Relaxed structures from a DFT study of the reaction BH3(g) → BH2* + H* (dissociative adsorption) at facing atoms of two dimer rows (bare Si and bare Si) on clean Si(001)-2×1

They can include metastable forms and reference structures, such as a clean host or a free molecule. Learned potentials proposed many of the starting structures, and made any amorphous part.

A slab (BH35Si112), relaxed in r2SCAN+rVV10 with the first 64 atoms held:
148
Lattice="15.3748 0 0 0 15.3748 0 0 0 25" pbc="T T F"
H 1.922 0.789 6
H 5.766 0.789 6
H 9.609 0.789 6
H 13.453 0.789 6
H 1.922 3.055 6
H 5.766 3.055 6
H 9.609 3.055 6
H 13.453 3.055 6
H 1.922 4.633 6
H 5.766 4.633 6
H 9.609 4.633 6
H 13.453 4.633 6
H 1.922 6.899 6
H 5.766 6.899 6
H 9.609 6.899 6
H 13.453 6.899 6
H 1.922 8.476 6
H 5.766 8.476 6
H 9.609 8.476 6
H 13.453 8.476 6
H 1.922 10.742 6
H 5.766 10.742 6
H 9.609 10.742 6
H 13.453 10.742 6
H 1.922 12.32 6
H 5.766 12.32 6
H 9.609 12.32 6
H 13.453 12.32 6
H 1.922 14.586 6
H 5.766 14.586 6
H 9.609 14.586 6
H 13.453 14.586 6
Si 1.922 1.922 6.968
Si 5.766 1.922 6.968
Si 9.609 1.922 6.968
Si 13.453 1.922 6.968
Si 1.922 5.766 6.968
Si 5.766 5.766 6.968
Si 9.609 5.766 6.968
Si 13.453 5.766 6.968
Si 1.922 9.609 6.968
Si 5.766 9.609 6.968
Si 9.609 9.609 6.968
Si 13.453 9.609 6.968
Si 1.922 13.453 6.968
Si 5.766 13.453 6.968
Si 9.609 13.453 6.968
Si 13.453 13.453 6.968
Si 0 1.922 8.327
Si 3.844 1.922 8.327
Si 7.687 1.922 8.327
Si 11.531 1.922 8.327
Si 0 5.766 8.327
Si 3.844 5.766 8.327
Si 7.687 5.766 8.327
Si 11.531 5.766 8.327
Si 0 9.609 8.327
Si 3.844 9.609 8.327
Si 7.687 9.609 8.327
Si 11.531 9.609 8.327
Si 0 13.453 8.327
Si 3.844 13.453 8.327
Si 7.687 13.453 8.327
Si 11.531 13.453 8.327
Si 3.863 0 9.687
Si 7.623 0 9.681
Si 11.55 0 9.684
Si 15.314 0 9.68
Si 3.897 3.842 9.683
Si 7.669 3.844 9.687
Si 11.583 3.843 9.685
Si 15.36 3.842 9.685
Si 3.865 7.687 9.682
Si 7.632 7.687 9.684
Si 11.549 7.687 9.683
Si 15.32 7.687 9.678
Si 3.897 11.532 9.683
Si 7.669 11.531 9.687
Si 11.582 11.531 9.685
Si 15.36 11.533 9.685
Si 1.892 0 10.94
Si 9.579 0 10.934
Si 1.898 7.688 10.938
Si 9.587 7.687 10.947
Si 1.946 3.848 10.956
Si 9.631 3.85 10.958
Si 1.946 11.527 10.956
Si 9.631 11.525 10.958
Si 5.741 0 11.145
Si 13.43 0 11.139
Si 5.787 3.835 11.132
Si 13.477 3.833 11.128
Si 5.745 7.687 11.136
Si 13.433 7.687 11.13
Si 5.786 11.539 11.132
Si 13.477 11.542 11.128
Si 1.925 1.918 12.273
Si 9.612 1.916 12.268
Si 1.953 5.777 12.271
Si 9.637 5.782 12.288
Si 1.953 9.598 12.271
Si 9.637 9.593 12.288
Si 1.925 13.457 12.275
Si 9.612 13.458 12.268
Si 13.461 1.918 12.549
Si 5.741 5.754 12.53
Si 13.436 5.755 12.521
Si 5.741 9.62 12.531
Si 13.436 9.62 12.521
Si 13.461 13.456 12.549
Si 5.772 1.92 12.555
Si 5.772 13.454 12.555
Si 0.111 1.802 13.812
Si 7.803 1.802 13.809
Si 3.743 2.023 13.807
Si 11.433 2.015 13.799
Si 3.727 5.707 13.801
Si 11.434 5.707 13.805
Si 0.089 5.798 13.759
Si 7.769 5.799 13.769
Si 0.089 9.576 13.759
Si 7.769 9.574 13.768
Si 3.727 9.668 13.801
Si 11.434 9.668 13.805
Si 3.744 13.352 13.808
Si 11.433 13.36 13.8
Si 0.11 13.572 13.812
Si 7.802 13.571 13.809
Si 2.855 0 14.547
Si 10.537 0 14.548
Si 1.03 3.813 14.536
Si 8.715 3.816 14.539
Si 1.029 11.562 14.537
Si 8.714 11.557 14.539
Si 0.804 7.687 14.947
Si 3.203 7.688 14.975
Si 8.338 7.687 15.027
Si 10.988 7.688 14.971
Si 3.243 3.859 15.232
Si 10.931 3.853 15.213
Si 3.243 11.517 15.233
Si 10.931 11.521 15.213
Si 0.629 0 15.277
Si 8.311 -0.001 15.282
H 3.692 7.688 16.385
B 9.695 7.688 16.505
H 9.683 6.632 17.078
H 9.682 8.743 17.077

A slab (BH35Si112), relaxed in r2SCAN+rVV10 with the first 64 atoms held:
148
Lattice="15.3748 0 0 0 15.3748 0 0 0 25" pbc="T T F"
H 1.922 0.789 6
H 5.766 0.789 6
H 9.609 0.789 6
H 13.453 0.789 6
H 1.922 3.055 6
H 5.766 3.055 6
H 9.609 3.055 6
H 13.453 3.055 6
H 1.922 4.633 6
H 5.766 4.633 6
H 9.609 4.633 6
H 13.453 4.633 6
H 1.922 6.899 6
H 5.766 6.899 6
H 9.609 6.899 6
H 13.453 6.899 6
H 1.922 8.476 6
H 5.766 8.476 6
H 9.609 8.476 6
H 13.453 8.476 6
H 1.922 10.742 6
H 5.766 10.742 6
H 9.609 10.742 6
H 13.453 10.742 6
H 1.922 12.32 6
H 5.766 12.32 6
H 9.609 12.32 6
H 13.453 12.32 6
H 1.922 14.586 6
H 5.766 14.586 6
H 9.609 14.586 6
H 13.453 14.586 6
Si 1.922 1.922 6.968
Si 5.766 1.922 6.968
Si 9.609 1.922 6.968
Si 13.453 1.922 6.968
Si 1.922 5.766 6.968
Si 5.766 5.766 6.968
Si 9.609 5.766 6.968
Si 13.453 5.766 6.968
Si 1.922 9.609 6.968
Si 5.766 9.609 6.968
Si 9.609 9.609 6.968
Si 13.453 9.609 6.968
Si 1.922 13.453 6.968
Si 5.766 13.453 6.968
Si 9.609 13.453 6.968
Si 13.453 13.453 6.968
Si 0 1.922 8.327
Si 3.844 1.922 8.327
Si 7.687 1.922 8.327
Si 11.531 1.922 8.327
Si 0 5.766 8.327
Si 3.844 5.766 8.327
Si 7.687 5.766 8.327
Si 11.531 5.766 8.327
Si 0 9.609 8.327
Si 3.844 9.609 8.327
Si 7.687 9.609 8.327
Si 11.531 9.609 8.327
Si 0 13.453 8.327
Si 3.844 13.453 8.327
Si 7.687 13.453 8.327
Si 11.531 13.453 8.327
Si 3.86 0 9.687
Si 7.62 0 9.683
Si 11.544 0 9.686
Si 15.31 0 9.68
Si 3.905 3.841 9.679
Si 7.672 3.846 9.691
Si 11.593 3.845 9.685
Si 15.362 3.843 9.683
Si 3.858 7.687 9.684
Si 7.621 7.687 9.68
Si 11.553 7.687 9.681
Si 15.315 7.687 9.679
Si 3.905 11.533 9.679
Si 7.672 11.529 9.691
Si 11.594 11.529 9.685
Si 15.362 11.532 9.683
Si 1.888 0 10.94
Si 9.572 0 10.942
Si 1.954 3.844 10.942
Si 1.891 7.687 10.943
Si 9.581 7.687 10.928
Si 1.954 11.531 10.943
Si 9.643 3.851 10.955
Si 9.643 11.524 10.954
Si 5.736 0 11.147
Si 13.424 0 11.139
Si 5.787 3.837 11.138
Si 13.486 3.842 11.136
Si 5.734 7.687 11.139
Si 13.431 7.687 11.136
Si 5.787 11.538 11.137
Si 13.486 11.533 11.136
Si 1.918 1.921 12.267
Si 9.605 1.922 12.274
Si 1.924 5.766 12.27
Si 9.609 5.786 12.277
Si 1.923 9.609 12.27
Si 9.609 9.589 12.275
Si 1.918 13.455 12.269
Si 9.605 13.452 12.275
Si 13.456 1.922 12.546
Si 5.75 5.757 12.538
Si 13.47 5.764 12.539
Si 5.75 9.617 12.538
Si 13.469 9.61 12.54
Si 13.456 13.453 12.546
Si 5.762 1.921 12.559
Si 5.762 13.454 12.558
Si 0.104 1.814 13.804
Si 7.792 1.813 13.816
Si 3.73 2.027 13.807
Si 11.43 2.027 13.797
Si 3.735 5.658 13.808
Si 11.452 5.667 13.798
Si 7.771 5.848 13.784
Si 0.111 5.873 13.806
Si 0.111 9.501 13.806
Si 7.771 9.524 13.782
Si 3.735 9.717 13.807
Si 11.451 9.709 13.797
Si 11.43 13.348 13.798
Si 3.731 13.35 13.808
Si 0.103 13.56 13.805
Si 7.792 13.558 13.816
Si 2.835 0.001 14.542
Si 10.55 0 14.542
Si 0.991 3.842 14.539
Si 8.681 3.842 14.542
Si 0.989 11.532 14.54
Si 8.681 11.53 14.543
Si 2.859 7.688 14.55
Si 10.617 7.688 14.568
Si 10.913 3.848 15.247
Si 8.304 7.687 15.192
Si 10.913 11.527 15.248
Si 0.609 0 15.268
Si 3.213 3.844 15.264
Si 0.629 7.687 15.267
Si 3.212 11.532 15.261
Si 8.327 15.373 15.267
H 6.327 7.702 16.716
B 7.503 7.701 17.04
H 7.878 8.733 17.546
H 7.871 6.678 17.568

A slab (BH35Si112), relaxed in r2SCAN+rVV10 with the first 64 atoms held:
148
Lattice="15.3748 0 0 0 15.3748 0 0 0 25" pbc="T T F"
H 1.922 0.789 6
H 5.766 0.789 6
H 9.609 0.789 6
H 13.453 0.789 6
H 1.922 3.055 6
H 5.766 3.055 6
H 9.609 3.055 6
H 13.453 3.055 6
H 1.922 4.633 6
H 5.766 4.633 6
H 9.609 4.633 6
H 13.453 4.633 6
H 1.922 6.899 6
H 5.766 6.899 6
H 9.609 6.899 6
H 13.453 6.899 6
H 1.922 8.476 6
H 5.766 8.476 6
H 9.609 8.476 6
H 13.453 8.476 6
H 1.922 10.742 6
H 5.766 10.742 6
H 9.609 10.742 6
H 13.453 10.742 6
H 1.922 12.32 6
H 5.766 12.32 6
H 9.609 12.32 6
H 13.453 12.32 6
H 1.922 14.586 6
H 5.766 14.586 6
H 9.609 14.586 6
H 13.453 14.586 6
Si 1.922 1.922 6.968
Si 5.766 1.922 6.968
Si 9.609 1.922 6.968
Si 13.453 1.922 6.968
Si 1.922 5.766 6.968
Si 5.766 5.766 6.968
Si 9.609 5.766 6.968
Si 13.453 5.766 6.968
Si 1.922 9.609 6.968
Si 5.766 9.609 6.968
Si 9.609 9.609 6.968
Si 13.453 9.609 6.968
Si 1.922 13.453 6.968
Si 5.766 13.453 6.968
Si 9.609 13.453 6.968
Si 13.453 13.453 6.968
Si 0 1.922 8.327
Si 3.844 1.922 8.327
Si 7.687 1.922 8.327
Si 11.531 1.922 8.327
Si 0 5.766 8.327
Si 3.844 5.766 8.327
Si 7.687 5.766 8.327
Si 11.531 5.766 8.327
Si 0 9.609 8.327
Si 3.844 9.609 8.327
Si 7.687 9.609 8.327
Si 11.531 9.609 8.327
Si 0 13.453 8.327
Si 3.844 13.453 8.327
Si 7.687 13.453 8.327
Si 11.531 13.453 8.327
Si 3.861 0 9.686
Si 7.625 0 9.681
Si 11.549 0 9.689
Si 15.311 0 9.682
Si 3.899 3.848 9.691
Si 7.666 3.843 9.684
Si 11.586 3.841 9.677
Si 15.359 3.843 9.687
Si 3.877 7.687 9.678
Si 7.628 7.687 9.68
Si 11.543 7.687 9.684
Si 15.322 7.687 9.679
Si 3.899 11.527 9.691
Si 7.666 11.532 9.684
Si 11.586 11.533 9.677
Si 15.359 11.531 9.687
Si 1.889 0 10.939
Si 9.578 -0.001 10.943
Si 9.635 3.842 10.939
Si 1.909 7.687 10.927
Si 9.578 7.687 10.946
Si 9.635 11.532 10.939
Si 1.941 3.848 10.964
Si 1.941 11.527 10.965
Si 5.741 0 11.141
Si 13.429 -0.001 11.148
Si 5.793 3.847 11.145
Si 13.474 3.83 11.128
Si 5.751 7.687 11.142
Si 13.431 7.687 11.127
Si 5.793 11.527 11.145
Si 13.473 11.544 11.128
Si 1.923 1.914 12.28
Si 9.612 1.923 12.267
Si 1.989 5.789 12.279
Si 9.607 5.762 12.27
Si 1.989 9.585 12.279
Si 9.607 9.612 12.269
Si 1.923 13.462 12.281
Si 9.612 13.451 12.268
Si 5.772 1.921 12.549
Si 13.419 5.757 12.517
Si 13.418 9.617 12.518
Si 5.773 13.454 12.548
Si 13.454 1.923 12.559
Si 5.766 5.766 12.553
Si 5.767 9.609 12.553
Si 13.454 13.451 12.558
Si 0.109 1.806 13.819
Si 7.799 1.816 13.804
Si 3.749 2.022 13.806
Si 11.423 2.031 13.807
Si 11.418 5.65 13.805
Si 0.067 5.758 13.763
Si 3.755 5.77 13.823
Si 7.792 5.872 13.805
Si 7.793 9.502 13.805
Si 0.067 9.616 13.763
Si 3.755 9.606 13.823
Si 11.417 9.726 13.805
Si 11.424 13.344 13.808
Si 3.749 13.355 13.806
Si 0.108 13.568 13.82
Si 7.799 13.557 13.805
Si 10.54 0 14.54
Si 1.084 3.801 14.53
Si 8.68 3.846 14.543
Si 1.085 7.687 14.544
Si 10.543 7.688 14.526
Si 8.681 11.528 14.544
Si 1.082 11.572 14.529
Si 2.863 0.001 14.553
Si 3.282 3.88 15.211
Si 3.372 7.688 15.174
Si 3.281 11.496 15.209
Si 0.633 0 15.275
Si 8.316 -0.001 15.261
Si 10.907 3.84 15.273
Si 8.328 7.687 15.255
Si 10.908 11.535 15.275
H 5.226 7.699 16.773
B 4.041 7.689 17.076
H 3.67 6.658 17.581
H 3.654 8.712 17.587

A slab (BH35Si112), relaxed in r2SCAN+rVV10 with the first 64 atoms held:
148
Lattice="15.3748 0 0 0 15.3748 0 0 0 25" pbc="T T F"
H 1.922 0.789 6
H 5.766 0.789 6
H 9.609 0.789 6
H 13.453 0.789 6
H 1.922 3.055 6
H 5.766 3.055 6
H 9.609 3.055 6
H 13.453 3.055 6
H 1.922 4.633 6
H 5.766 4.633 6
H 9.609 4.633 6
H 13.453 4.633 6
H 1.922 6.899 6
H 5.766 6.899 6
H 9.609 6.899 6
H 13.453 6.899 6
H 1.922 8.476 6
H 5.766 8.476 6
H 9.609 8.476 6
H 13.453 8.476 6
H 1.922 10.742 6
H 5.766 10.742 6
H 9.609 10.742 6
H 13.453 10.742 6
H 1.922 12.32 6
H 5.766 12.32 6
H 9.609 12.32 6
H 13.453 12.32 6
H 1.922 14.586 6
H 5.766 14.586 6
H 9.609 14.586 6
H 13.453 14.586 6
Si 1.922 1.922 6.968
Si 5.766 1.922 6.968
Si 9.609 1.922 6.968
Si 13.453 1.922 6.968
Si 1.922 5.766 6.968
Si 5.766 5.766 6.968
Si 9.609 5.766 6.968
Si 13.453 5.766 6.968
Si 1.922 9.609 6.968
Si 5.766 9.609 6.968
Si 9.609 9.609 6.968
Si 13.453 9.609 6.968
Si 1.922 13.453 6.968
Si 5.766 13.453 6.968
Si 9.609 13.453 6.968
Si 13.453 13.453 6.968
Si 0 1.922 8.327
Si 3.844 1.922 8.327
Si 7.687 1.922 8.327
Si 11.531 1.922 8.327
Si 0 5.766 8.327
Si 3.844 5.766 8.327
Si 7.687 5.766 8.327
Si 11.531 5.766 8.327
Si 0 9.609 8.327
Si 3.844 9.609 8.327
Si 7.687 9.609 8.327
Si 11.531 9.609 8.327
Si 0 13.453 8.327
Si 3.844 13.453 8.327
Si 7.687 13.453 8.327
Si 11.531 13.453 8.327
Si 3.859 0 9.686
Si 7.62 0 9.682
Si 11.544 0 9.687
Si 15.309 0 9.681
Si 3.905 3.841 9.679
Si 7.673 3.846 9.691
Si 11.594 3.845 9.685
Si 15.361 3.843 9.684
Si 3.858 7.687 9.683
Si 7.622 7.687 9.68
Si 11.553 7.687 9.682
Si 15.314 7.687 9.68
Si 3.905 11.533 9.679
Si 7.673 11.529 9.691
Si 11.594 11.529 9.685
Si 15.361 11.532 9.684
Si 1.888 0 10.938
Si 9.572 0 10.942
Si 1.954 3.844 10.941
Si 1.892 7.687 10.941
Si 9.582 7.687 10.929
Si 1.954 11.531 10.941
Si 9.643 3.85 10.955
Si 9.644 11.524 10.955
Si 5.736 0 11.145
Si 13.423 0 11.141
Si 5.787 3.837 11.137
Si 13.485 3.842 11.138
Si 5.734 7.687 11.138
Si 13.43 7.687 11.138
Si 5.787 11.537 11.136
Si 13.485 11.533 11.138
Si 1.92 1.921 12.265
Si 9.605 1.922 12.276
Si 1.926 5.766 12.268
Si 9.609 5.786 12.277
Si 1.926 9.609 12.268
Si 9.61 9.589 12.276
Si 1.92 13.454 12.266
Si 9.604 13.453 12.276
Si 13.456 1.923 12.549
Si 5.749 5.758 12.536
Si 13.469 5.764 12.542
Si 5.749 9.617 12.536
Si 13.469 9.611 12.543
Si 13.455 13.452 12.548
Si 5.762 1.921 12.556
Si 5.762 13.454 12.555
Si 0.107 1.814 13.802
Si 7.789 1.812 13.815
Si 3.73 2.028 13.806
Si 11.428 2.029 13.801
Si 3.736 5.658 13.807
Si 11.45 5.666 13.801
Si 7.769 5.85 13.781
Si 0.115 5.874 13.804
Si 0.115 9.5 13.803
Si 7.769 9.523 13.78
Si 3.735 9.718 13.806
Si 11.45 9.711 13.801
Si 3.731 13.349 13.806
Si 11.428 13.348 13.801
Si 0.106 13.56 13.803
Si 7.788 13.56 13.815
Si 2.838 0.001 14.54
Si 10.549 0.001 14.542
Si 0.995 3.843 14.536
Si 8.673 3.842 14.54
Si 2.862 7.688 14.549
Si 0.995 11.531 14.537
Si 8.673 11.53 14.54
Si 10.614 7.688 14.568
Si 8.301 7.687 15.191
Si 0.613 0 15.266
Si 8.326 -0.001 15.268
Si 3.216 3.843 15.265
Si 10.901 3.849 15.251
Si 0.632 7.687 15.267
Si 3.216 11.533 15.265
Si 10.902 11.528 15.251
H 6.31 7.694 16.692
B 7.482 7.694 17.032
H 7.848 8.725 17.545
H 7.843 6.667 17.556
